Relaxed crystal structures

Ir4Ge5 (P-4c2), relaxed in r2SCAN+rVV10:
{"group": "P-4c2", "cell": {"a": 5.625, "c": 18.321}, "sites": [["Ir", "2a", 0, 0, 0.25], ["Ir", "2c", 0, 0, 0], ["Ir", "4h", 0.5, 0.5, 0.136], ["Ir", "4i", 0, 0.5, 0.0556], ["Ir", "4i", 0, 0.5, 0.3234], ["Ge", "4e", 0.3225, 0.3225, 0.25], ["Ge", "8j", 0.1458, 0.2248, 0.6448], ["Ge", "8j", 0.1962, 0.3417, 0.4446]]}

AgTe2 (Pa-3), relaxed in r2SCAN+rVV10:
{"group": "Pa-3", "cell": {"a": 6.96}, "sites": [["Ag", "4a", 0, 0, 0], ["Te", "8c", 0.3872, 0.3872, 0.3872]]}

In2Te (P-3m1), relaxed in r2SCAN+rVV10:
{"group": "P-3m1", "cell": {"a": 4.361, "c": 5.489}, "sites": [["In", "2d", "1/3", "2/3", 0.3312], ["Te", "1a", 0, 0, 0]]}

In2Te (P-3m1), relaxed in r2SCAN+rVV10:
{"group": "P-3m1", "cell": {"a": 4.207, "c": 13.473}, "sites": [["In", "2d", "1/3", "2/3", 0.5623], ["In", "2d", "1/3", "2/3", 0.7696], ["Te", "2d", "1/3", "2/3", 0.1231]]}

HfTe4 (P4/mcc), relaxed in r2SCAN+rVV10:
{"group": "P4/mcc", "cell": {"a": 6.577, "c": 7.235}, "sites": [["Hf", "2a", 0, 0, 0.25], ["Te", "8m", 0.1396, 0.331, 0]]}

HfTe4 (P21/m), relaxed in r2SCAN+rVV10:
{"group": "P2_1/m", "cell": {"a": 9.946, "b": 3.982, "c": 8.512, "beta": 100.24}, "sites": [["Hf", "2e", 0.1884, 0.25, 0.1699], ["Te", "2e", 0.878, 0.25, 0.0865], ["Te", "2e", 0.8775, 0.25, 0.5969], ["Te", "2e", 0.6188, 0.25, 0.6672], ["Te", "2e", 0.3942, 0.25, 0.9459]]}

HfTe4 (P21/m), relaxed in r2SCAN:
{"group": "P2_1/m", "cell": {"a": 9.965, "b": 4.013, "c": 9.031, "beta": 100.39}, "sites": [["Hf", "2e", 0.1886, 0.25, 0.1627], ["Te", "2e", 0.8772, 0.25, 0.079], ["Te", "2e", 0.8798, 0.25, 0.6197], ["Te", "2e", 0.6199, 0.25, 0.6796], ["Te", "2e", 0.3947, 0.25, 0.9511]]}
